Relaxed structures from a DFT study of the aqueous cleavage of the Si-C bond of Si(CH3)3-CH3 (a cluster model of a low-k organosilicate) by HF2⁻; 3 further explicit waters

They can include metastable forms and fragments. Learned potentials proposed many of the starting structures.

The reactants' complex (4 C, 2 F, 19 H, 3 O and 1 Si atoms, charge -1, singlet), relaxed in B3LYP-D4 in a continuum of water:
29
pbc="F F F"
C -0.277 -2.44 -0.272
Si -0.189 -0.924 -1.376
C 1.131 0.245 -0.733
C -1.855 -0.057 -1.387
C 0.244 -1.45 -3.127
F 2.75 1.752 2.46
F 1.392 3.364 1.579
O -1.325 0.204 2.46
O -1.071 2.56 1.07
O 1.328 -0.508 3.06
H -0.53 -2.16 0.764
H -1.045 -3.147 -0.629
H 0.689 -2.972 -0.251
H 2.127 -0.229 -0.763
H 1.176 1.165 -1.34
H 0.927 0.536 0.308
H -2.634 -0.705 -1.823
H -1.815 0.871 -1.981
H -2.172 0.209 -0.365
H -0.514 -2.14 -3.533
H 0.301 -0.577 -3.8
H 1.22 -1.963 -3.157
H 2.09 2.541 2.028
H -1.108 2.34 0.127
H -1.688 -0.446 1.839
H -1.254 1.04 1.935
H -0.141 2.868 1.226
H 1.844 0.297 2.84
H 0.399 -0.273 2.84

The products' complex (4 C, 2 F, 19 H, 3 O and 1 Si atoms, charge -1, singlet), relaxed in B3LYP-D4 in a continuum of water:
29
pbc="F F F"
C 1.496 0.216 -0.613
Si 0.79 1.447 0.583
C 1.197 1.063 2.351
C 1.168 3.201 0.114
C 0.225 -2.922 1.327
F -2.65 -1.176 -2.185
F -0.866 1.304 0.455
O -2.751 -0.957 0.418
O -0.384 -2.331 -2.665
O -1.995 1.349 -2.301
H 1.214 -0.811 -0.336
H 1.143 0.416 -1.638
H 2.597 0.281 -0.612
H 2.287 1.139 2.507
H 0.885 0.041 2.617
H 0.704 1.772 3.035
H 2.256 3.377 0.169
H 0.673 3.911 0.796
H 0.84 3.417 -0.916
H 1.314 -3.074 1.349
H -0.018 -1.954 1.788
H -0.271 -3.73 1.885
H -0.125 -2.925 0.285
H -2.728 -1.069 -0.571
H -2.117 -0.242 0.585
H 0.281 -1.756 -2.259
H -1.256 -1.881 -2.475
H -2.255 0.388 -2.288
H -1.656 1.508 -1.406

An intermediate (4 C, 2 F, 19 H, 3 O and 1 Si atoms, charge -1, singlet), relaxed in B3LYP-D4 in a continuum of water:
29
pbc="F F F"
C 2.194 0.428 2.394
Si 0.718 -0.009 1.388
C -0.65 -0.814 2.309
C 1.057 -0.502 -0.345
C 0.041 2.322 1.202
F -1.284 -1.113 -3.568
F -2.071 0.715 -0.168
O -1.227 1.354 -2.564
O 1.038 -2.204 -3.59
O -2.411 -1.658 -1.214
H 1.919 0.915 3.341
H 2.902 1.061 1.839
H 2.698 -0.527 2.631
H -0.289 -1.817 2.602
H -1.547 -0.92 1.686
H -0.889 -0.256 3.227
H 0.133 -0.639 -0.918
H 1.596 -1.466 -0.301
H 1.708 0.23 -0.847
H -0.617 3.118 0.819
H 1.034 2.468 0.759
H 0.058 2.38 2.297
H -0.561 1.459 0.785
H -1.543 1.164 -1.639
H -1.222 0.461 -2.992
H 0.133 -1.769 -3.567
H 1.388 -2.09 -2.694
H -2.299 -0.775 -0.766
H -2.006 -1.514 -2.106
